Relaxed structures: BaCuGa3

One point defect at a time was put into BaCuGa3: Cu vacancy; H interstitial; O interstitial. The perfect cell has 25 atoms. Its lattice was held, and the atoms relaxed.

A neutral Cu vacancy in BaCuGa3 (I4mm), 25-atom cell, relaxed in r2SCAN:
{"group": "I4", "cell": {"a": 9.88, "c": 10.905}, "sites": [["Ba", "2a", 0, 0, 0.6056], ["Ba", "8c", 0.0923, 0.7125, 0.1037], ["Cu", "8c", 0.0989, 0.6963, 0.7328], ["Ga", "2a", 0, 0, 0.9475], ["Ga", "4b", 0, 0.5, 0.3506], ["Ga", "8c", 0.0939, 0.7012, 0.4968], ["Ga", "8c", 0.1067, 0.2144, 0.8418], ["Ga", "8c", 0.1068, 0.2081, 0.3583]]}

A neutral Cu vacancy in BaCuGa3 (I4mm), 25-atom cell, relaxed in PBEsol:
{"group": "I4", "cell": {"a": 9.809, "c": 10.712}, "sites": [["Ba", "2a", 0, 0, 0.6068], ["Ba", "8c", 0.093, 0.7116, 0.1019], ["Cu", "8c", 0.101, 0.6961, 0.7334], ["Ga", "2a", 0, 0, 0.953], ["Ga", "4b", 0, 0.5, 0.35], ["Ga", "8c", 0.0942, 0.7012, 0.499], ["Ga", "8c", 0.1039, 0.2031, 0.3563], ["Ga", "8c", 0.1057, 0.2139, 0.8413]]}

A neutral Cu vacancy in BaCuGa3 (I4mm), 25-atom cell, relaxed in r2SCAN+D3(BJ)-ATM:
{"group": "I4", "cell": {"a": 9.831, "c": 10.847}, "sites": [["Ba", "2a", 0, 0, 0.6069], ["Ba", "8c", 0.0923, 0.7128, 0.1031], ["Cu", "8c", 0.0997, 0.696, 0.7328], ["Ga", "2a", 0, 0, 0.9477], ["Ga", "4b", 0, 0.5, 0.3509], ["Ga", "8c", 0.0937, 0.7015, 0.4974], ["Ga", "8c", 0.1056, 0.2058, 0.3579], ["Ga", "8c", 0.1068, 0.215, 0.8417]]}

A neutral H interstitial in BaCuGa3 (I4mm), 25-atom cell, relaxed in r2SCAN:
{"group": "I4", "cell": {"a": 9.88, "c": 10.905}, "sites": [["Ba", "2a", 0, 0, 0.8062], ["Ba", "8c", 0.0953, 0.7131, 0.3032], ["Cu", "2a", 0, 0, 0.468], ["Cu", "8c", 0.0983, 0.6958, 0.9332], ["Ga", "2a", 0, 0, 0.1418], ["Ga", "4b", 0, 0.5, 0.0497], ["Ga", "8c", 0.0931, 0.6986, 0.699], ["Ga", "8c", 0.1054, 0.2069, 0.5579], ["Ga", "8c", 0.1095, 0.2163, 0.0416], ["H", "2a", 0, 0, 0.3114]]}

A neutral H interstitial in BaCuGa3 (I4mm), 25-atom cell, relaxed in PBEsol:
{"group": "I4", "cell": {"a": 9.809, "c": 10.712}, "sites": [["Ba", "2a", 0, 0, 0.8059], ["Ba", "8c", 0.0948, 0.7144, 0.3018], ["Cu", "2a", 0, 0, 0.4684], ["Cu", "8c", 0.0988, 0.6957, 0.9336], ["Ga", "2a", 0, 0, 0.1402], ["Ga", "4b", 0, 0.5, 0.0494], ["Ga", "8c", 0.0925, 0.6986, 0.7015], ["Ga", "8c", 0.1054, 0.2064, 0.558], ["Ga", "8c", 0.1097, 0.2172, 0.0404], ["H", "2a", 0, 0, 0.3119]]}

A neutral H interstitial in BaCuGa3 (I4mm), 25-atom cell, relaxed in r2SCAN+D3(BJ)-ATM:
{"group": "I4", "cell": {"a": 9.831, "c": 10.847}, "sites": [["Ba", "2a", 0, 0, 0.8064], ["Ba", "8c", 0.0951, 0.7135, 0.303], ["Cu", "2a", 0, 0, 0.468], ["Cu", "8c", 0.0982, 0.6958, 0.9329], ["Ga", "2a", 0, 0, 0.1416], ["Ga", "4b", 0, 0.5, 0.0499], ["Ga", "8c", 0.0928, 0.6986, 0.6993], ["Ga", "8c", 0.1056, 0.2069, 0.5581], ["Ga", "8c", 0.1097, 0.2166, 0.0416], ["H", "2a", 0, 0, 0.3111]]}

A neutral O interstitial in BaCuGa3 (I4mm), 25-atom cell, relaxed in r2SCAN:
26
Lattice="6.6278 2.2093 5.4526 2.2093 -6.6278 -5.4526 -2.2093 6.6278 -5.4526" pbc="T T T"
Ga 2.217 -0.032 -8.11
Ga -0.023 2.278 -8.13
Cu -0.014 0.056 -6.976
Ba 2.192 2.214 -5.477
Ba 2.159 -2.213 -5.43
Ba -2.175 6.611 -5.445
Ga 4.423 -0.057 -4.281
Ga -0.008 0.15 -4.327
Ga 4.398 -4.438 -4.186
Ga -0.018 4.391 -4.204
Ga 4.431 4.143 -4.139
Ga 4.43 -2.202 -2.658
Ga 6.582 -0.014 -2.666
Ga 2.323 0.057 -2.629
Ga 4.392 2.007 -2.629
Ga 0.014 2.249 -2.598
Ga 2.223 4.394 -2.647
Cu 2.244 -2.173 -1.393
Cu 6.621 -2.213 -1.394
Cu 2.227 2.224 -1.369
Cu 2.188 6.646 -1.409
Ba 4.388 4.381 0.02
Ba 4.467 -0.046 0.106
O 6.648 0.475 1.256
Ga 4.363 2.256 2.818
Ga 6.632 -0.218 2.997

A neutral O interstitial in BaCuGa3 (I4mm), 25-atom cell, relaxed in PBEsol:
26
Lattice="6.5803 2.1934 5.3558 2.1934 -6.5803 -5.3558 -2.1934 6.5803 -5.3558" pbc="T T T"
Ba 0.037 -0.01 -10.666
Ga 2.199 -0.039 -7.958
Ga -0.041 2.259 -7.976
Cu -0.017 0.052 -6.846
Ba 2.178 2.196 -5.383
Ba 2.169 -2.2 -5.339
Ga 0.005 0.123 -4.294
Ga 4.385 -0.033 -4.214
Ga 4.377 -4.403 -4.115
Ga 4.394 4.161 -4.137
Ga -0.016 4.343 -4.148
Ga 4.396 -2.173 -2.599
Ga 2.254 0.044 -2.585
Ga 6.54 -0.014 -2.61
Ga 4.351 2.037 -2.575
Ga 2.224 4.363 -2.6
Ga 0.014 2.2 -2.549
Cu 6.576 -2.196 -1.358
Cu 2.169 6.597 -1.373
Cu 2.229 -2.165 -1.346
Cu 2.207 2.206 -1.33
Ba 4.354 4.349 0.045
Ba 4.41 -0.036 0.097
O 6.599 0.403 1.181
Ga 4.385 2.228 2.777
Ga 6.585 -0.167 2.977

A neutral O interstitial in BaCuGa3 (I4mm), 25-atom cell, relaxed in r2SCAN+D3(BJ)-ATM:
26
Lattice="6.5946 2.1982 5.4233 2.1982 -6.5946 -5.4233 -2.1982 6.5946 -5.4233" pbc="T T T"
Ga 2.206 -0.032 -8.067
Ga -0.027 2.267 -8.087
Cu -0.015 0.055 -6.933
Ba 2.156 -2.202 -5.405
Ba 2.182 2.203 -5.449
Ba -2.163 6.578 -5.409
Ga 4.4 -0.053 -4.26
Ga -0.003 0.147 -4.31
Ga 4.378 -4.414 -4.163
Ga -0.019 4.364 -4.183
Ga 4.409 4.13 -4.129
Ga 6.549 -0.015 -2.651
Ga 4.408 -2.188 -2.644
Ga 2.301 0.056 -2.619
Ga 4.367 2.004 -2.616
Ga 0.013 2.229 -2.585
Ga 2.216 4.373 -2.636
Cu 2.233 -2.162 -1.377
Cu 6.589 -2.201 -1.376
Cu 2.215 2.213 -1.354
Cu 2.176 6.615 -1.397
Ba 4.366 4.358 0.024
Ba 4.436 -0.044 0.102
O 6.614 0.461 1.241
Ga 4.351 2.245 2.802
Ga 6.599 -0.212 2.986
